Relaxed surfaces of CoFeSi2 (P21)

Miller indices refer to the conventional cell with roughly a = 4.4 Å, b = 4.4 Å, c = 4.4 Å, beta = 90.1°. A slab's termination, or an adsorbate's site, needn't be the most stable one. Unless it was free, the lattice is the bulk crystal's, which may come from another functional.

A (100) slab (6 Co, 6 Fe and 12 Si atoms, net moment 9.6 μB), relaxed in r2SCAN:
24
Lattice="4.4046 0 0 0 4.4086 0 0 0 26.1502" pbc="T T F"
Si 1.494 1.71 7.1
Co 0.606 3.916 7.213
Si 2.817 3.978 7.772
Fe 3.765 1.736 8.038
Si 0.717 0.428 9.343
Fe 1.614 2.681 9.284
Si 3.723 2.63 10.208
Co 2.836 0.485 10.256
Co 0.641 3.953 11.482
Si 1.529 1.819 11.568
Si 2.921 4.013 12.384
Fe 3.803 1.732 12.453
Fe 1.601 2.727 13.698
Si 0.719 0.446 13.766
Si 3.731 2.641 14.583
Co 2.844 0.506 14.668
Si 1.521 1.829 15.942
Co 0.634 3.974 15.895
Si 2.919 4.031 16.807
Fe 3.817 1.779 16.866
Fe 1.563 2.723 18.113
Si 0.614 0.481 18.378
Co 2.808 0.543 18.937
Si 3.696 2.75 19.05

A (001) slab (6 Co, 6 Fe and 12 Si atoms, net moment 9.8 μB), relaxed in r2SCAN with the first 8 atoms held:
24
Lattice="4.4071 0 0 0 4.4046 0 0 0 26.1331" pbc="T T F"
Co 0.638 0.614 11.479
Si 1.547 2.906 11.532
Si 2.928 0.703 12.374
Co 3.837 2.816 12.428
Fe 1.62 3.789 13.66
Si 0.739 1.514 13.766
Si 3.753 3.716 14.549
Fe 2.871 1.586 14.655
Co 0.699 0.586 7.173
Si 1.516 2.79 7.158
Si 2.914 0.647 7.796
Co 3.769 2.799 8.017
Si 0.697 1.503 9.323
Fe 1.641 3.776 9.304
Si 3.787 3.707 10.12
Fe 2.84 1.576 10.224
Co 0.669 0.604 15.897
Si 1.569 2.893 15.966
Si 2.955 0.661 16.746
Co 3.847 2.812 16.836
Fe 1.675 3.82 18.154
Si 0.639 1.538 18.315
Si 3.852 3.695 19.029
Fe 2.818 1.546 19.08

A (010) slab (6 Co, 6 Fe and 12 Si atoms, net moment 9.6 μB), relaxed in r2SCAN with the first 8 atoms held:
24
Lattice="4.4071 0 0 -0.0169 4.4086 0 0 0 26.1237" pbc="T T F"
Co 0.604 0.475 11.475
Si 2.877 3.988 11.564
Fe 2.821 1.707 12.447
Si 0.688 2.595 12.375
Co 3.787 3.934 13.677
Si 1.513 0.421 13.766
Si 3.702 1.813 14.577
Fe 1.57 2.701 14.649
Co 0.576 0.5 7.226
Si 2.773 4.026 7.179
Si 0.593 2.702 7.76
Fe 2.774 1.772 8.059
Co 3.751 3.929 9.319
Si 1.501 0.412 9.356
Si 3.736 1.8 10.164
Fe 1.575 2.685 10.223
Co 0.597 0.48 15.879
Si 2.859 3.998 15.996
Si 0.63 2.609 16.735
Fe 2.788 1.727 16.868
Co 3.816 3.938 18.083
Si 1.549 0.419 18.297
Si 3.885 1.75 18.983
Fe 1.72 2.639 19.006

A (101) slab (8 Co, 8 Fe and 16 Si atoms, net moment 13.1 μB), relaxed in r2SCAN:
32
Lattice="4.4046 0 0 0 6.2217 0 0 0 26.1961" pbc="T T F"
Si 1.528 0.772 7.029
Fe 3.765 0.112 7.602
Si 0.676 4.438 7.686
Co 2.838 3.941 8.341
Co 0.646 2.336 8.508
Si 2.893 1.803 9.068
Fe 1.596 6.133 9.205
Si 3.714 5.429 9.814
Si 1.509 3.903 10.15
Si 0.699 1.373 10.717
Fe 3.783 3.205 10.766
Co 2.814 0.774 11.438
Co 0.626 5.464 11.648
Fe 1.588 3.025 12.303
Si 2.9 4.87 12.319
Si 3.715 2.308 12.901
Si 1.512 0.808 13.295
Fe 3.79 0.091 13.893
Si 0.698 4.468 13.878
Co 2.829 3.873 14.548
Co 0.612 2.343 14.758
Fe 1.581 6.133 15.431
Si 2.902 1.743 15.479
Si 3.712 5.434 16.046
Si 1.512 3.909 16.382
Fe 3.798 3.205 16.991
Si 0.691 1.313 17.128
Co 2.848 0.78 17.688
Co 0.636 5.397 17.855
Si 2.878 4.9 18.51
Fe 1.563 3.004 18.594
Si 3.73 2.344 19.167

A (011) slab (8 Co, 8 Fe and 16 Si atoms, net moment 12 μB), relaxed in r2SCAN with the first 14 atoms held:
32
Lattice="4.4071 0 0 -0.0169 6.2319 0 0 0 26.1932" pbc="T T F"
Co 3.82 1.649 10.756
Si 0.705 6.014 10.781
Fe 2.838 5.436 11.459
Co 0.621 3.877 11.643
Fe 1.603 1.464 12.315
Si 2.911 3.307 12.339
Si 3.736 0.785 12.891
Si 1.53 5.459 13.302
Si 0.722 2.895 13.896
Co 3.82 4.762 13.872
Fe 2.854 2.318 14.575
Co 0.638 0.759 14.759
Fe 1.603 4.578 15.431
Si 2.928 0.188 15.455
Si 1.585 5.31 7.131
Si 0.625 2.879 7.642
Co 3.815 4.774 7.712
Fe 2.823 2.423 8.311
Co 0.685 0.763 8.518
Si 2.936 0.215 9.069
Fe 1.636 4.534 9.283
Si 3.787 3.923 9.803
Si 1.529 2.295 10.169
Si 3.742 3.875 16.012
Si 1.538 2.305 16.399
Co 3.813 1.637 16.952
Si 0.621 5.942 17.1
Fe 2.788 5.476 17.742
Co 0.638 3.788 17.845
Fe 1.602 1.36 18.52
Si 2.893 3.286 18.541
Si 3.801 0.937 19.182

A (110) slab (8 Co, 8 Fe and 16 Si atoms, net moment 12.7 μB), relaxed in r2SCAN with the first 14 atoms held:
32
Lattice="4.4086 0 0 0.0169 6.2308 0 0 0 26.1948" pbc="T T F"
Si 4.01 2.135 10.769
Fe 2.729 3.995 10.764
Fe 1.73 1.556 11.44
Co 3.97 6.228 11.621
Co 0.506 3.815 12.323
Si 1.85 5.658 12.323
Si 2.627 3.113 12.894
Si 0.449 1.552 13.301
Fe 2.729 0.882 13.879
Si 4.027 5.252 13.885
Fe 1.747 4.673 14.555
Co 3.97 3.115 14.737
Co 0.506 0.701 15.438
Si 1.85 2.544 15.438
Si 0.51 1.355 7.077
Fe 2.73 0.856 7.667
Si 4.053 5.18 7.669
Fe 1.811 4.686 8.353
Co 3.979 3.048 8.535
Si 1.807 2.498 9.091
Co 0.501 0.626 9.275
Si 2.648 0.049 9.817
Si 0.449 4.644 10.173
Si 2.632 0.012 16.016
Si 0.455 4.666 16.407
Fe 2.727 3.99 16.951
Si 4.015 2.126 17.155
Fe 1.759 1.695 17.747
Co 3.955 6.197 17.831
Co 0.53 3.82 18.533
Si 1.771 5.716 18.492
Si 2.738 3.477 19.209

A (10-2) slab (12 Co, 12 Fe and 24 Si atoms, net moment 20.8 μB), relaxed in r2SCAN:
48
Lattice="4.4046 0 0 0 9.8704 0 0 0 24.6285" pbc="T T F"
Si 1.583 1.321 7.018
Fe 1.503 3.672 7.169
Co 0.64 6.346 7.166
Si 2.871 7.107 7.344
Si 0.641 8.693 7.302
Fe 3.828 2.223 7.494
Si 3.668 4.568 7.556
Co 2.835 9.488 7.713
Si 1.521 5.346 8.989
Co 0.615 0.337 9.087
Fe 1.592 7.664 9.223
Si 0.685 2.743 9.327
Si 2.893 1.17 9.396
Fe 3.791 6.136 9.519
Co 2.827 3.593 9.612
Si 3.719 8.444 9.662
Co 0.626 4.272 11.028
Si 1.522 9.304 11.008
Fe 1.601 1.746 11.183
Si 0.709 6.718 11.265
Si 2.905 5.108 11.372
Fe 3.799 0.212 11.495
Co 2.838 7.552 11.623
Si 3.724 2.517 11.655
Si 1.522 3.385 12.974
Co 0.636 8.22 13.005
Fe 1.596 5.69 13.133
Si 0.702 0.794 13.256
Fe 3.803 4.156 13.446
Si 2.911 9.054 13.363
Co 2.828 1.63 13.601
Si 3.724 6.468 13.62
Co 0.625 2.309 15.016
Si 1.516 7.328 14.967
Fe 1.589 9.637 15.11
Si 0.691 4.732 15.233
Si 2.887 3.159 15.302
Fe 3.794 8.108 15.405
Co 2.818 5.565 15.541
Si 3.723 0.556 15.639
Co 0.633 6.284 16.915
Si 1.466 1.334 17.072
Fe 1.626 3.679 17.135
Si 2.843 7.079 17.327
Si 0.668 8.666 17.284
Fe 3.705 2.23 17.46
Co 2.842 9.426 17.462
Si 3.786 4.581 17.61

A (10-1) slab (8 Co, 8 Fe and 16 Si atoms, net moment 12.8 μB), relaxed in r2SCAN:
32
Lattice="4.4046 0 0 0 6.2456 0 0 0 26.205" pbc="T T F"
Si 0.637 2.514 7.108
Si 1.612 4.843 7.571
Co 2.848 3.03 7.73
Fe 3.851 5.51 8.247
Fe 1.518 0.728 8.427
Si 3.684 1.404 9.123
Co 0.627 3.253 9.28
Si 2.897 3.916 9.807
Si 0.694 5.443 10.192
Co 2.818 6.16 10.734
Si 1.498 1.764 10.765
Fe 3.779 2.329 11.458
Fe 1.594 3.911 11.666
Co 0.615 0.098 12.296
Si 3.723 4.468 12.338
Si 2.896 0.77 12.899
Si 0.694 2.347 13.306
Co 2.817 3.02 13.909
Si 1.521 4.895 13.867
Fe 3.797 5.452 14.54
Fe 1.577 0.788 14.747
Si 3.7 1.354 15.44
Co 0.616 3.203 15.471
Si 2.896 3.92 16.013
Si 0.695 5.447 16.398
Co 2.829 6.11 16.925
Si 1.482 1.713 17.082
Fe 3.72 2.389 17.778
Fe 1.649 3.854 17.958
Co 0.646 0.088 18.475
Si 3.814 4.52 18.634
Si 2.839 0.603 19.097

A (210) slab (12 Co, 12 Fe and 24 Si atoms, net moment 20.1 μB), relaxed in r2SCAN with the first 16 atoms held:
48
Lattice="4.4086 0 0 0.0169 9.8501 0 0 0 24.6109" pbc="T T F"
Si 4.01 0.051 11.011
Co 0.506 5.093 11.046
Co 3.97 7.604 11.144
Si 0.449 2.637 11.258
Si 2.627 4.247 11.366
Fe 1.747 9.14 11.465
Fe 2.729 1.818 11.595
Si 1.85 6.841 11.629
Co 0.506 1.154 13.017
Si 4.027 5.962 12.982
Co 3.97 3.665 13.114
Si 0.466 8.548 13.229
Si 2.627 0.308 13.337
Fe 1.747 5.201 13.435
Si 1.85 2.902 13.6
Fe 2.746 7.729 13.565
Si 4.124 7.937 7.031
Co 0.445 2.989 7.159
Si 0.557 0.682 7.282
Si 2.617 2.276 7.347
Co 3.987 5.647 7.319
Si 1.804 4.752 7.45
Fe 1.86 7.108 7.521
Fe 2.809 9.694 7.644
Si 4.013 3.978 8.994
Co 0.547 9.011 9.071
Co 3.949 1.66 9.188
Si 0.444 6.563 9.276
Si 2.67 8.198 9.416
Fe 1.742 3.245 9.492
Si 1.824 0.948 9.643
Fe 2.691 5.735 9.581
Si 4.039 2.013 14.992
Co 0.537 7.061 14.996
Co 3.979 9.574 15.089
Si 0.462 4.622 15.219
Si 2.668 6.209 15.282
Fe 1.768 1.275 15.451
Fe 2.738 3.776 15.524
Si 1.836 8.814 15.542
Co 0.496 3.129 16.937
Co 3.918 5.671 17.021
Si 4.062 7.968 17.011
Si 0.427 0.755 17.27
Si 2.692 2.371 17.39
Fe 1.819 7.255 17.445
Si 1.77 4.9 17.528
Fe 2.654 9.787 17.49

A (021) slab (12 Co, 12 Fe and 24 Si atoms, net moment 20.1 μB), relaxed in r2SCAN with the first 16 atoms held:
48
Lattice="4.4071 0 0 -0.0338 9.8561 0 0 0 24.6134" pbc="T T F"
Si 0.705 1.023 11.01
Fe 1.57 6.078 11.028
Co 0.587 8.58 11.153
Si 1.513 3.643 11.257
Si 3.702 5.251 11.36
Fe 2.838 0.261 11.472
Co 3.803 2.802 11.577
Si 2.877 7.818 11.633
Fe 1.586 2.134 12.998
Si 0.688 6.935 12.98
Co 0.604 4.636 13.123
Si 1.496 9.556 13.227
Si 3.719 1.307 13.33
Fe 2.821 6.173 13.442
Co 3.787 8.715 13.547
Si 2.894 3.875 13.603
Si 0.587 8.957 7.016
Fe 1.62 4.04 7.152
Si 1.598 1.655 7.304
Si 3.806 3.213 7.3
Co 0.632 6.679 7.331
Si 2.898 5.913 7.529
Fe 2.784 8.255 7.532
Co 3.833 0.885 7.707
Si 0.606 4.994 8.996
Fe 1.634 0.139 9.065
Co 0.625 2.668 9.227
Si 1.499 7.568 9.281
Si 3.752 9.214 9.409
Fe 2.788 4.235 9.454
Si 2.904 1.928 9.638
Co 3.75 6.765 9.609
Si 0.659 2.962 14.946
Fe 1.606 8.051 15.03
Co 0.607 0.687 15.075
Si 1.544 5.601 15.225
Si 3.765 7.171 15.268
Fe 2.799 2.276 15.438
Co 3.822 4.751 15.52
Si 2.852 9.829 15.553
Fe 1.619 4.008 16.934
Co 0.595 6.601 17.037
Si 0.574 8.915 17.1
Si 1.501 1.579 17.247
Fe 2.73 8.091 17.286
Co 3.744 0.9 17.396
Si 3.82 3.271 17.367
Si 2.884 5.786 17.548

A (102) slab (12 Co, 12 Fe and 24 Si atoms, net moment 19.9 μB), relaxed in r2SCAN:
48
Lattice="4.4046 0 0 0 9.8401 0 0 0 24.6157" pbc="T T F"
Fe 1.566 2.568 7.041
Si 0.658 7.365 7.063
Si 1.569 0.233 7.281
Co 0.631 5.114 7.333
Si 3.715 1.768 7.353
Si 2.88 4.39 7.567
Co 2.825 6.664 7.552
Fe 3.821 9.211 7.673
Si 0.681 3.485 8.981
Fe 1.604 8.531 9.039
Co 0.619 1.201 9.218
Si 1.515 6.088 9.266
Si 3.727 7.632 9.389
Co 2.815 2.734 9.497
Si 2.894 0.458 9.635
Fe 3.782 5.232 9.646
Fe 1.584 4.584 11.036
Si 0.694 9.4 10.992
Co 0.627 7.106 11.169
Si 1.506 2.166 11.255
Si 3.712 3.71 11.378
Co 2.821 8.618 11.464
Fe 3.784 1.3 11.615
Si 2.904 6.326 11.626
Fe 1.582 0.64 13.001
Si 0.701 5.454 12.99
Co 0.618 3.162 13.151
Si 1.51 8.07 13.238
Co 2.83 4.674 13.446
Si 3.708 9.614 13.361
Si 2.897 2.38 13.623
Fe 3.786 7.196 13.579
Si 0.692 1.482 14.98
Fe 1.579 6.548 14.969
Co 0.612 9.046 15.118
Si 1.525 4.149 15.226
Si 3.718 5.692 15.349
Co 2.821 0.739 15.398
Fe 3.807 3.249 15.576
Si 2.883 8.295 15.635
Fe 1.619 2.569 16.943
Si 0.678 7.39 17.049
Co 0.622 5.116 17.064
Si 1.513 0.172 17.263
Si 3.772 1.707 17.334
Co 2.833 6.666 17.283
Si 2.86 4.415 17.552
Fe 3.768 9.212 17.575

A (201) slab (12 Co, 12 Fe and 24 Si atoms, net moment 20.1 μB), relaxed in r2SCAN:
48
Lattice="4.4046 0 0 0 9.8421 0 0 0 27.0582" pbc="T T F"
Si 1.506 1.353 7.065
Fe 3.726 0.92 7.81
Co 0.582 3.229 8.126
Si 0.669 8.975 8.478
Si 2.788 3.015 8.607
Si 1.511 5.207 8.964
Co 2.842 8.674 9.232
Fe 1.605 1.171 9.415
Fe 3.784 4.783 9.795
Co 0.663 7.169 9.87
Si 3.725 0.71 10.182
Si 0.711 3.048 10.419
Si 2.904 6.852 10.577
Si 1.521 9.185 10.979
Co 2.835 2.701 11.253
Fe 1.605 5.098 11.325
Fe 3.799 8.708 11.752
Co 0.639 1.3 11.921
Si 3.722 4.626 12.152
Si 0.717 6.962 12.301
Si 2.915 0.943 12.731
Si 1.526 3.312 12.999
Co 2.836 6.611 13.174
Fe 1.601 9.027 13.288
Fe 3.804 2.824 13.771
Co 0.634 5.241 13.884
Si 3.729 8.539 14.059
Si 0.713 1.066 14.327
Si 2.919 4.89 14.757
Si 1.52 7.225 14.906
Co 2.841 0.71 15.137
Fe 1.597 3.143 15.306
Fe 3.808 6.753 15.733
Co 0.633 9.15 15.805
Si 3.724 2.666 16.079
Si 0.702 4.999 16.481
Si 2.913 8.804 16.639
Si 1.522 1.3 16.876
Co 2.865 4.682 17.188
Fe 1.582 7.068 17.263
Fe 3.807 0.838 17.644
Co 0.64 3.177 17.826
Si 3.714 6.645 18.094
Si 0.586 8.836 18.451
Si 2.871 2.876 18.58
Co 2.784 8.623 18.932
Fe 1.524 1.089 19.248
Si 3.708 0.656 19.993
